Relaxed structures: amorphous SiO2/HfO2 with an oxide layer of 75% Ge and 25% W

Each slab has the added oxide between SiO2 below and HfO2 above. Learned potentials melted, quenched and relaxed it. DFT then relaxed only its middle, for up to 12 steps.

A slab (Ge6Hf24O114Si24W2), relaxed in r2SCAN:
170
Lattice="10.5 0 0 0 10.5 0 0 0 30" pbc="T T F"
O 2.17 0.05 5.533
O 9.89 1.242 5.492
O 4.675 0.869 5.558
O 7.197 1.579 5.735
O 4.207 8.718 5.894
O 5.341 3.475 6.013
Si 0.76 0.581 6.185
Si 3.661 10.243 6.163
Si 5.706 1.906 6.278
O 4.379 6.017 6.272
O 2.787 3.875 6.374
Si 8.631 1.666 6.485
Si 4.265 4.461 6.727
Si 4.683 7.5 6.885
O 0.191 9.733 6.892
O 0.354 4.46 7.043
O 1.183 1.843 7.111
O 8.65 3.185 7.074
O 6.298 7.531 7.146
Si 1.56 3.396 7.322
O 8.454 5.859 7.449
O 8.646 0.603 7.728
Si 9.352 4.511 7.678
O 3.704 10.429 7.788
O 5.608 1.663 7.895
Si 7.62 7.162 8.033
O 8.622 8.437 8.03
Si 9.533 9.768 8.034
O 3.813 7.754 8.241
O 4.452 4.374 8.351
Si 4.726 0.668 8.818
O 2.054 3.38 8.867
O 9.582 4.357 9.274
O 6.93 6.428 9.293
Si 3.186 4.528 9.431
O 10.072 9.832 9.538
O 5.859 10.136 9.592
O 2.692 6.105 9.664
Si 3.323 7.635 9.729
O 3.688 0.802 10.128
O 2.34 8.872 10.095
O 4.694 7.966 10.567
Si 9.6 4.631 10.842
O 3.744 4.254 10.917
Si 7.054 6.422 10.893
Si 5.9 9.065 10.864
Si 2.657 10.27 10.96
O 1.219 0.56 11.085
O 7.2 8.045 11.106
Si 10.301 10.278 11.052
O 8.313 5.493 11.285
O 9.768 3.128 11.398
O 8.954 0.595 11.557
O 0.282 5.478 11.595
O 5.863 5.624 11.638
Si 4.34 5.272 12.056
O 10.366 9.081 12.127
O 5.655 9.58 12.36
O 3.071 9.719 12.423
Ge 8.987 2.039 12.465
O 3.7 6.692 12.49
Si 0.006 5.879 13.146
O 7.763 3.08 13.28
O 4.102 4.338 13.349
Hf 4.292 8.385 13.334
O 9.397 7.029 13.385
Ge 9.643 8.723 13.664
O 1.424 6.241 13.8
O 9.958 4.628 14.015
O 9.764 2.012 14.111
O 8.295 9.615 14.348
Si 8.961 3.443 14.387
O 5.978 7.497 14.426
Si 3.963 4.034 14.884
O 0.441 8.845 14.859
O 3.163 7.851 15.011
O 3.175 2.644 15.139
Si 2.226 6.59 15.13
O 5.473 3.806 15.348
O 4.294 0.139 15.749
O 3.068 5.201 15.695
O 1.613 0.544 15.845
O 8.352 3.838 15.823
Ge 6.83 7.189 15.868
O 8.674 7.04 15.983
Hf 7.838 10.322 16.14
Si 0.649 9.797 16.151
W 3.251 1.308 16.436
Ge 6.77 3.412 16.353
O 1.126 6.454 16.402
O 6.92 1.613 16.503
O 9.686 10.324 16.625
O 6.342 5.782 16.782
O 6.728 8.743 16.814
Ge 9.92 6.543 17.072
O 1.722 2.857 17.411
O 1.322 8.939 17.363
O 4.46 2.119 17.562
Hf 1.91 4.963 17.834
O 10.203 5.062 17.926
O 6.643 3.605 18.105
O 2.469 0.7 18.284
O 7.606 0.033 18.441
O 9.883 2.581 18.454
O 3.897 4.539 18.47
O 9.936 7.68 18.494
Hf 6.227 1.615 18.651
O 4.86 7.3 18.685
O 5.05 10.446 18.712
Hf 5.994 5.518 18.767
O 7.358 7.084 18.826
W 1.045 1.984 18.932
Hf 6.314 8.829 18.979
Ge 0.758 8.919 19.042
O 0.145 0.162 19.101
O 2.066 6.448 19.168
O 1.563 3.833 19.602
O 2.337 8.988 19.934
Hf 3.574 0.147 20.059
O 7.691 1.978 20.11
Hf 9.053 3.72 20.077
O 7.553 5.062 20.092
Hf 8.84 0.264 20.152
Hf 3.523 3.575 20.2
Hf 8.823 7.066 20.204
Hf 3.55 7.235 20.155
O 2.321 1.758 20.449
O 4.886 2.011 20.389
O 7.715 9 20.444
O 4.688 5.411 20.643
O 10.239 8.748 20.613
O 10.232 1.991 20.712
O 10.034 5.45 20.685
O 4.844 8.931 20.668
O 3.717 0.178 22.287
O 8.968 0.175 22.28
O 3.726 3.671 22.285
O 8.977 3.665 22.282
O 3.719 7.18 22.29
O 8.971 7.175 22.282
O 0.995 0.176 22.48
O 6.245 0.174 22.482
O 1.005 3.672 22.474
O 6.254 3.673 22.474
O 0.997 7.175 22.481
O 6.246 7.176 22.483
Hf 5.133 1.925 22.769
Hf 10.383 1.924 22.766
Hf 5.137 5.422 22.77
Hf 10.388 5.42 22.765
Hf 5.13 8.926 22.775
Hf 10.382 8.925 22.767
Hf 2.466 0.176 23.871
Hf 7.718 0.173 23.867
Hf 2.47 3.672 23.868
Hf 7.722 3.67 23.865
Hf 2.468 7.175 23.871
Hf 7.721 7.173 23.867
O 3.761 1.925 24.243
O 9.011 1.919 24.24
O 3.765 5.424 24.239
O 9.016 5.419 24.233
O 3.76 8.93 24.247
O 9.012 8.925 24.237
O 1.319 1.928 24.295
O 6.571 1.926 24.295
O 1.325 5.422 24.294
O 6.577 5.421 24.295
O 1.319 8.925 24.294
O 6.572 8.924 24.297

A slab (Ge6Hf24O114Si24W2), relaxed in r2SCAN:
170
Lattice="10.5 0 0 0 10.5 0 0 0 30" pbc="T T F"
O 2.688 8.373 5.439
O 8.114 7.74 5.536
O 5.634 8.903 5.478
O 8.917 5.226 5.771
O 0.233 7.231 5.76
O 9.83 2.774 5.983
O 2.514 5.866 6.108
Si 4.132 8.754 6.14
O 7.098 3.295 6.187
Si 9.237 6.753 6.199
O 1.936 1.716 6.259
Si 1.753 7.309 6.286
Si 7.04 8.724 6.282
O 4.581 2.198 6.448
O 4.945 4.82 6.429
Si 8.638 3.799 6.484
O 7.721 10.191 6.502
O 3.812 10.216 6.748
Si 0.407 1.832 6.81
O 10.269 0.332 6.855
Si 5.612 3.394 6.852
Si 3.354 1.25 6.96
Si 3.883 5.871 7.004
O 4.424 7.41 7.029
Si 8.854 0.055 7.614
O 9.16 6.843 7.821
O 6.888 8.104 7.804
O 1.863 7.658 7.905
O 8.757 3.938 8.111
O 0.353 2.418 8.349
O 3.043 1.366 8.528
O 8.46 1.379 8.464
O 5.71 3.415 8.457
O 3.432 5.638 8.559
Si 8.254 7.881 8.676
O 9.001 9.326 8.659
Si 9.342 2.672 8.942
Si 2.546 6.866 9.184
Si 5.442 3.824 10.011
Si 3.24 1.615 10.101
O 1.349 6.31 10.186
O 3.625 7.533 10.165
O 7.896 7.571 10.218
O 5.197 5.378 10.293
O 4.206 2.865 10.454
O 9.308 2.886 10.524
O 6.691 10.102 10.547
O 3.821 0.238 10.776
O 1.804 1.893 10.84
O 6.749 3.407 10.913
Si 6.963 8.55 11.117
Si 4.573 6.559 11.284
O 5.571 7.897 11.473
Si 8.101 2.94 11.609
Si 1.612 6.296 11.795
Si 6.987 0.16 12.068
O 3.174 6.092 12.121
Si 1.521 1.361 12.341
O 7.89 1.465 12.25
O 0.947 10.333 12.333
Ge 3.968 0.042 12.508
O 1.047 7.67 12.464
O 7.685 9.217 12.485
O 0.754 5.121 12.552
O 5.485 5.861 12.658
O 8.693 3.896 12.804
O 5.62 0.354 12.951
O 0.441 2.26 13.116
O 2.939 1.328 13.161
Si 1.498 9.043 13.151
O 3.148 9.132 13.185
Ge 10.369 3.865 13.27
Si 5.947 6.242 14.08
O 2.938 3.905 14.374
O 6.7 7.616 14.421
O 6.934 5.036 14.613
O 0.877 9.084 14.672
O 10.426 3.909 15.105
O 4.591 6.153 15.139
O 8.589 9.745 15.429
Ge 7.027 8.909 15.526
O 5.483 9.742 15.641
W 3.763 4.617 15.665
Ge 10.117 8.882 15.837
Si 6.839 4.175 15.947
O 9.529 7.196 15.85
O 8.063 3.1 16.066
O 5.296 3.617 16.08
W 9.813 3.364 16.725
O 0.241 1.761 16.815
O 2.562 4.91 16.941
Ge 4.948 0.275 16.97
O 3.411 1.101 16.967
O 7.061 5.3 17.136
Ge 8.457 6.556 17.067
O 7.257 8.028 17.075
O 6.334 1.296 17.192
O 9.56 5.091 17.259
O 0.424 9.139 17.384
Hf 1.827 1.579 18.233
O 0.534 3.486 18.39
O 5.133 9.754 18.461
O 8.531 3.051 18.645
O 0.534 6.635 18.82
O 3.015 6.838 18.792
O 2.964 3.153 18.889
O 5.882 3.374 18.933
O 8.346 6.791 18.858
Hf 1.619 8.389 18.892
O 8.012 10.251 18.949
Hf 7.026 1.63 18.974
Hf 1.841 5.05 19.025
O 5.793 6.742 18.987
O 2.441 10.272 18.988
Hf 6.816 8.52 19.178
Hf 6.844 5.058 19.335
O 0.231 1.294 19.81
O 5.486 1.309 20.262
Hf 9.778 3.124 20.251
O 0.183 8.638 20.299
Hf 4.072 10.234 20.321
Hf 4.354 3.14 20.362
Hf 9.727 6.675 20.369
Hf 4.313 6.804 20.38
Hf 9.446 10.263 20.371
O 0.316 4.868 20.537
O 5.438 8.609 20.648
O 2.968 5.022 20.734
O 5.44 5.002 20.747
O 8.326 1.567 20.819
O 8.292 4.965 20.752
O 8.196 8.435 20.8
O 2.898 8.456 20.781
O 3.056 1.497 20.881
O 4.136 3.241 22.459
O 9.387 3.233 22.461
O 4.142 6.733 22.459
O 9.391 6.736 22.459
O 4.141 10.231 22.462
O 9.39 10.233 22.461
O 1.611 3.234 22.656
O 6.861 3.235 22.655
O 1.617 6.736 22.651
O 6.866 6.736 22.658
O 1.614 10.235 22.657
O 6.864 10.233 22.653
Hf 2.727 1.485 22.945
Hf 7.978 1.485 22.945
Hf 2.729 4.986 22.943
Hf 7.978 4.985 22.945
Hf 2.733 8.486 22.945
Hf 7.982 8.485 22.946
Hf 0.141 3.233 24.045
Hf 5.39 3.235 24.043
Hf 0.148 6.734 24.04
Hf 5.395 6.734 24.045
Hf 0.145 10.232 24.045
Hf 5.398 10.233 24.043
O 4.101 1.49 24.414
O 9.35 1.485 24.418
O 4.098 4.988 24.419
O 9.351 4.988 24.416
O 4.106 8.484 24.419
O 9.357 8.486 24.419
O 1.291 1.483 24.472
O 6.541 1.483 24.468
O 1.291 4.985 24.466
O 6.54 4.983 24.469
O 1.297 8.483 24.468
O 6.547 8.486 24.47

A slab (Ge6Hf24O114Si24W2), relaxed in r2SCAN:
170
Lattice="10.5 0 0 0 10.5 0 0 0 30" pbc="T T F"
O 8.064 9.692 5.397
O 6.904 7.275 5.638
O 8.141 2.042 5.838
O 1.685 6.778 5.908
O 9.667 7.594 5.912
O 1.143 9.414 5.902
O 4.306 6.373 6.035
Si 8.178 8.204 6.102
O 1.596 1.596 6.216
O 2.412 4.269 6.276
Si 8.206 0.493 6.392
Si 0.683 7.931 6.436
O 10.346 3.455 6.591
Si 2.838 5.842 6.562
Si 5.647 7.048 6.69
Si 0.858 0.258 6.784
Si 1.409 3.101 6.849
O 9.749 0.4 6.906
Si 8.802 3.103 6.915
O 8.108 4.556 7.09
O 5.395 8.51 7.42
O 6.993 0.261 7.487
O 7.948 8.412 7.723
O 6.148 6.028 7.839
O 0.767 7.976 8.066
O 2.857 6.079 8.156
Si 6.639 9.309 8.155
O 8.52 2.298 8.311
O 1.36 10.481 8.307
O 1.627 2.932 8.436
Si 7.375 5.182 8.407
Si 0.899 9.18 9.157
O 6.852 3.969 9.341
O 8.132 6.24 9.389
O 9.699 4.029 9.576
Si 8.284 3.177 9.698
Si 0.671 3.343 9.722
Si 2.937 5.412 9.707
O 6.361 9.486 9.688
O 9.98 9.749 9.665
O 4.031 4.203 10.004
O 1.549 4.67 10.231
O 0.201 1.872 10.408
O 1.767 8.833 10.464
Si 9.934 0.44 10.775
O 3.497 6.558 10.784
Si 7.722 6.659 10.893
O 8.322 0.367 11.007
Si 7.266 9.642 11.008
O 6.122 6.327 11.151
O 7.992 8.216 11.229
O 8.199 2.799 11.259
Ge 4.159 3.478 11.598
O 5.707 2.755 11.661
O 8.646 5.759 11.864
Si 4.699 6.513 11.895
Si 1.619 9.537 11.933
O 2.742 0.159 12.095
O 6.121 9.967 12.068
O 0.182 10.316 12.067
O 2.887 2.698 12.375
Si 7.106 2.76 12.472
O 4.309 5.055 12.762
O 4.818 7.598 13.086
O 1.689 8.419 13.102
Si 6.025 0.284 13.443
O 7.217 1.425 13.4
O 7.28 4.099 13.36
Si 8.204 5.437 13.386
Ge 2.984 1.168 13.553
O 4.725 1.132 13.706
O 7.396 6.762 13.845
O 9.498 5.11 14.294
Ge 6.002 7.624 14.484
O 6.175 9.543 14.533
Ge 4.168 4.849 14.625
Si 2.06 8.855 14.628
O 2.026 2.146 14.683
O 2.857 10.215 14.705
O 4.973 3.36 14.897
O 5.145 6.132 15.3
O 0.555 9.21 15.334
O 2.633 4.802 15.506
O 2.69 7.652 15.454
Si 9.632 5.299 15.903
O 8.463 10.258 16.064
O 10.494 6.647 16.176
O 6.573 7.847 16.189
Hf 1.725 2.874 16.445
O 8.181 5.391 16.538
O 0.35 1.273 16.64
O 6.035 1.349 16.637
Ge 5.104 2.789 16.591
O 0.01 4.121 16.637
W 10.15 10.17 16.556
Hf 1.826 6.337 16.701
Hf 6.441 9.914 16.716
O 3.497 2.524 17.183
Hf 6.459 6.007 17.215
O 4.494 9.341 17.284
O 5.677 4.203 17.429
O 10.325 9.427 18.153
O 1.769 5.133 18.305
O 2.27 7.57 18.273
O 4.948 6.978 18.368
O 7.158 9.53 18.442
O 1.343 2.728 18.729
O 8.678 2.897 18.777
W 3.84 8.574 18.764
Hf 10.27 4.072 19.067
O 7.181 6.048 19.114
O 2.402 9.787 19.25
O 10.215 6.108 19.447
Ge 2.603 3.39 19.854
O 4.781 9.657 19.949
O 3.635 4.846 20.048
O 3.634 2.031 20.141
Hf 1.897 6.317 20.081
Hf 0.031 9.663 20.215
O 8.975 0.409 20.309
Hf 5.3 6.085 20.26
O 3.672 7.396 20.411
Hf 7.322 9.712 20.382
Hf 7.674 2.783 20.462
O 8.957 8.335 20.519
Hf 8.53 6.353 20.564
Hf 3.207 0.249 20.775
O 1.265 4.311 20.767
O 9.053 4.312 20.798
O 6.51 1.05 20.923
O 6.337 4.356 20.91
O 1.21 0.67 20.979
O 6.444 7.712 20.966
O 1.047 7.968 20.952
O 2.458 2.664 22.57
O 7.713 2.661 22.578
O 2.462 6.16 22.569
O 7.713 6.154 22.574
O 2.458 9.658 22.569
O 7.707 9.664 22.576
O 5.183 2.66 22.763
O 10.434 2.664 22.774
O 5.186 6.16 22.771
O 10.434 6.164 22.766
O 5.182 9.663 22.771
O 10.428 9.661 22.761
Hf 1.043 0.91 23.049
Hf 6.298 0.913 23.061
Hf 1.049 4.415 23.055
Hf 6.3 4.41 23.057
Hf 1.047 7.914 23.051
Hf 6.296 7.912 23.058
Hf 3.71 2.66 24.154
Hf 8.961 2.661 24.164
Hf 3.71 6.159 24.157
Hf 8.963 6.161 24.159
Hf 3.707 9.66 24.156
Hf 8.961 9.66 24.158
O 2.411 0.91 24.522
O 7.664 0.915 24.537
O 2.412 4.416 24.532
O 7.664 4.41 24.536
O 2.415 7.912 24.526
O 7.667 7.91 24.528
O 4.852 0.915 24.582
O 10.106 0.906 24.578
O 4.854 4.406 24.577
O 10.108 4.416 24.582
O 4.856 7.91 24.582
O 10.109 7.913 24.579

A slab (Ge6Hf24O114Si24W2), relaxed in r2SCAN:
170
Lattice="10.5 0 0 0 10.5 0 0 0 30" pbc="T T F"
O 3.106 8.949 5.341
O 0.48 10.253 5.37
O 5.95 8.423 5.492
O 4.925 0.256 5.821
O 8.492 9.428 5.928
Si 4.584 9.181 6.018
O 8.967 1.576 6.07
Si 1.683 9.349 6.064
Si 9.61 0.079 6.248
O 7.892 6.78 6.167
Si 7.364 8.308 6.336
O 0.907 7.991 6.457
O 6.48 2.259 6.584
O 8.209 4.13 6.76
O 10.202 5.732 6.879
Si 5.309 1.259 7.025
Si 8.014 2.541 6.992
Si 8.597 5.654 7.111
O 3.987 2.076 7.394
O 2.145 10.183 7.376
Si 0.682 6.831 7.535
O 4.511 8.769 7.613
O 10.131 0.107 7.806
O 2.105 6.207 7.907
O 7.072 8.589 7.919
O 5.833 0.377 8.288
Si 1.116 0.447 8.369
O 1.533 2.036 8.354
O 8.243 2.182 8.564
Si 3.064 2.583 8.592
Si 5.747 9.278 8.558
O 3.358 4.165 8.66
O 8.265 6.064 8.661
O 0.012 7.313 8.94
Si 2.675 5.5 9.227
O 3.9 6.457 9.805
Si 9.211 6.749 9.757
O 1.111 10.468 9.921
O 3.667 1.928 9.986
Si 7.648 2.393 10.033
O 5.522 8.943 10.097
O 7.081 3.916 10.165
O 6.357 1.469 10.326
O 1.583 5.425 10.374
O 8.446 7.922 10.543
O 9.593 5.602 10.834
Si 4.922 1.78 11.001
O 8.638 2.034 11.271
Si 0.461 4.963 11.437
O 0.567 3.368 11.453
Ge 4.412 6.46 11.462
Si 0.788 10.232 11.498
Si 6.416 4.254 11.614
Si 5.488 9.447 11.626
O 6.035 5.835 11.663
O 9.711 9.852 11.732
O 4.737 0.364 11.841
O 5.161 3.192 11.8
Si 8.528 8.756 11.931
O 1.778 9.006 11.962
O 4.372 8.236 12.229
O 6.991 9.32 12.199
O 3.419 5.482 12.384
O 1.189 0.945 12.471
O 7.591 3.94 12.694
Si 8.357 2.486 12.825
Ge 0.888 2.568 13.022
O 0.457 5.495 12.99
Si 2.803 8.6 13.14
O 8.936 7.814 13.172
O 7.362 1.455 13.589
O 9.723 2.687 13.659
O 2.215 3.418 13.692
O 2.354 7.344 13.961
O 3.244 9.846 14.04
Hf 2.665 5.301 14.24
Hf 9.421 6.232 14.151
O 7.708 5.681 14.795
O 5.973 3.186 14.944
O 5.23 0.649 15.038
Si 6.478 1.679 14.962
O 4.289 5.413 15.296
O 1.108 1.962 15.447
Si 4.122 10.029 15.389
O 4.869 8.607 15.691
Hf 6.138 4.947 15.768
O 1.33 5.341 15.843
O 9.885 6.827 15.989
O 7.476 1.435 16.23
O 8.351 9.244 16.554
O 3.154 10.311 16.664
O 2.573 7.498 16.976
W 0.637 2.016 17.103
W 1.118 6.641 17.131
O 6.524 7.027 17.185
Ge 7.614 0.113 17.334
Ge 5.441 8.373 17.325
O 6.82 4.225 17.422
Hf 8.541 7.498 17.427
O 10.43 0.422 17.492
O 10.068 3.439 17.561
O 6.067 9.951 17.779
O 0.086 8.053 17.897
O 1.994 2.147 18.241
Ge 3.272 9.965 18.391
O 1.102 5.723 18.717
O 4.237 8.42 18.688
O 8.384 0.656 18.833
O 4.126 0.823 18.99
O 8.473 5.956 19.044
O 5.059 5.615 19.249
O 8.476 8.554 19.159
Hf 10.171 9.722 19.229
O 1.731 10.04 19.225
Hf 6.712 4.483 19.326
Hf 10.13 4.328 19.433
O 6.279 2.638 19.939
O 8.465 3.56 20.155
Hf 1.954 1.623 20.393
O 0.443 2.902 20.388
Hf 8.195 1.59 20.624
Hf 4.921 6.958 20.583
Hf 4.876 1.451 20.696
Hf 8.194 7.213 20.7
O 6.478 8.138 20.663
O 10.492 8.136 20.673
O 3.386 2.822 20.772
O 2.861 6.668 20.824
O 9.944 0.356 20.933
Ge 1.152 6.885 20.972
O 10.371 5.618 21.127
O 6.666 0.447 21.218
O 6.735 5.676 21.166
O 3.211 0.223 21.282
O 1.396 1.546 22.797
O 4.897 1.545 22.801
O 8.398 1.546 22.8
O 1.399 6.797 22.806
O 4.898 6.793 22.804
O 8.401 6.797 22.803
O 1.401 4.27 22.996
O 4.9 4.266 22.997
O 8.401 4.27 23.001
O 1.401 9.518 22.999
O 4.901 9.517 22.995
O 8.399 9.518 22.997
Hf 3.151 0.131 23.281
Hf 6.651 0.133 23.284
Hf 10.149 0.133 23.282
Hf 3.151 5.384 23.286
Hf 6.651 5.382 23.285
Hf 10.15 5.385 23.288
Hf 1.4 2.795 24.383
Hf 4.899 2.794 24.387
Hf 8.4 2.795 24.387
Hf 1.399 8.047 24.391
Hf 4.9 8.046 24.387
Hf 8.399 8.046 24.388
O 3.15 1.499 24.752
O 6.651 1.499 24.758
O 10.149 1.5 24.754
O 3.15 3.941 24.811
O 6.649 3.94 24.812
O 10.153 3.94 24.811
O 3.151 6.75 24.759
O 6.65 6.75 24.757
O 10.149 6.751 24.762
O 3.151 9.192 24.811
O 6.648 9.191 24.812
O 10.149 9.194 24.81

A slab (Ge6Hf24O114Si24W2), relaxed in r2SCAN:
170
Lattice="10.5 0 0 0 10.5 0 0 0 30" pbc="T T F"
O 5.563 3.87 5.441
O 8.309 4.967 5.455
O 2.836 3.386 5.676
O 0.028 6.51 5.715
O 0.514 9.245 5.831
O 0.252 3.848 5.939
O 1.137 1.319 6.133
Si 7.028 4.199 6.143
Si 9.777 5.136 6.177
O 6.629 0.207 6.336
Si 4.324 3.213 6.317
O 9.182 0.542 6.355
O 4.456 1.588 6.446
O 7.637 2.713 6.351
Si 1.472 2.885 6.412
Si 0.607 7.782 6.545
O 4.326 9.26 6.495
Si 0.201 0.11 6.666
Si 5.103 0.162 6.888
Si 7.81 1.194 6.851
O 2.194 7.564 6.863
O 6.644 5.121 7.438
Si 3.623 8.075 7.434
O 4.559 6.758 7.647
O 4.365 4.037 7.74
O 9.522 5.233 7.764
O 10.154 7.907 7.868
O 1.792 2.909 8.004
Si 5.218 5.362 8.206
O 0.399 10.289 8.287
O 5.194 0.178 8.495
O 7.838 1.337 8.453
O 3.38 8.829 8.859
Si 10.381 8.952 9.1
Si 9.522 4.784 9.308
Si 1.779 3.434 9.511
O 8.259 3.795 9.502
Si 4.477 9.742 9.632
Si 8.178 2.192 9.774
O 0.256 3.864 9.782
O 5.49 5.376 9.765
O 2.546 4.795 9.968
O 9.069 9.287 10.039
O 0.842 8.132 10.105
O 9.568 6.094 10.259
O 9.566 1.621 10.375
O 5.476 8.728 10.395
O 2.414 2.312 10.466
O 3.775 0.129 10.761
O 7.039 2.078 10.908
Si 0.08 7.071 11.085
O 1.16 0.289 11.348
Si 2.612 1.009 11.398
Si 5.364 5.483 11.361
Si 2.443 5.29 11.525
Si 10.296 1.093 11.704
Si 8.838 9.178 11.68
O 3.873 5.952 11.752
O 1.251 6.309 11.84
O 6.32 6.679 11.87
Si 5.962 8.267 11.87
O 5.675 4.048 12.031
O 9.687 7.884 12.157
O 7.324 9.058 12.155
Si 6.845 2.939 12.27
O 9.339 0.024 12.426
O 2.092 4.1 12.572
O 0.139 2.314 12.693
O 2.966 1.318 12.943
O 8.118 3.738 12.88
O 4.869 8.613 13.004
O 6.457 1.78 13.322
Si 1.006 3.379 13.513
O 4.06 5.832 14.27
O 0.014 4.262 14.461
O 4.8 0.365 14.594
Ge 3.23 1.588 14.661
Ge 4.757 9.048 14.684
O 1.823 2.738 14.766
Hf 8.412 4.283 14.758
O 4.586 2.843 14.939
Ge 6.051 1.672 15.01
O 6.416 4.665 15.101
O 8.755 6.325 15.185
W 4.632 4.822 15.486
O 7.77 2.384 15.577
O 3.355 8.536 15.584
O 5.911 8.491 15.867
O 2.943 1.024 16.264
O 2.933 4.419 16.398
Hf 0.888 3.882 16.563
O 9.271 4.323 16.734
O 5.994 1.245 16.786
O 4.84 5.924 16.945
W 9.055 6.276 16.951
O 0.356 2.128 17.07
O 0.51 5.99 17.189
Hf 4.449 8.043 17.256
Ge 7.574 1.926 17.357
O 7.338 6.163 17.493
O 9.498 7.879 17.648
Hf 3.836 1.242 18.002
O 1.208 9.461 17.96
O 8.633 0.759 18.066
O 4.519 3.172 18.17
O 4.327 9.811 18.157
O 2.875 6.961 18.304
Hf 0.276 0.644 18.426
Hf 3.485 4.959 18.401
O 7.353 3.281 18.451
Hf 0.948 7.635 18.465
O 1.693 4.065 18.66
O 5.676 7.875 18.998
O 2.172 1.384 19.143
O 8.964 5.58 19.323
Hf 6.75 6.246 19.421
O 5.252 1.212 19.592
O 5.114 5.17 19.559
O 10.302 2.133 19.852
Hf 8.906 3.571 20.026
Hf 5.314 9.688 20.01
Hf 5.601 3.137 20.054
O 10.003 10.134 20.151
Hf 1.682 2.969 20.373
O 0.291 7.385 20.36
Ge 8.564 0.491 20.584
O 7.698 2.011 20.606
O 3.609 3.564 20.688
O 7.716 7.35 20.738
O 7.177 4.446 20.805
Ge 9.293 6.669 20.776
O 7.238 9.869 20.785
O 0.161 4.329 20.892
O 3.695 9.495 20.878
O 1.963 0.569 22.437
O 5.468 0.567 22.436
O 8.966 0.571 22.438
O 1.972 5.819 22.451
O 5.471 5.819 22.451
O 8.974 5.824 22.457
O 1.967 3.293 22.642
O 5.47 3.292 22.639
O 8.969 3.296 22.645
O 1.972 8.54 22.634
O 5.47 8.538 22.635
O 8.971 8.542 22.643
Hf 0.22 4.41 22.938
Hf 3.719 4.408 22.931
Hf 7.219 4.41 22.936
Hf 0.221 9.658 22.919
Hf 3.72 9.656 22.917
Hf 7.219 9.655 22.921
Hf 1.966 1.818 24.025
Hf 5.468 1.818 24.024
Hf 8.967 1.818 24.026
Hf 1.973 7.073 24.032
Hf 5.47 7.071 24.033
Hf 8.973 7.075 24.039
O 0.215 0.523 24.394
O 3.718 0.525 24.388
O 7.216 0.523 24.393
O 0.228 5.777 24.414
O 3.723 5.776 24.405
O 7.221 5.776 24.411
O 0.217 2.964 24.46
O 3.717 2.965 24.454
O 7.216 2.965 24.458
O 0.224 8.221 24.453
O 3.721 8.221 24.453
O 7.219 8.219 24.454
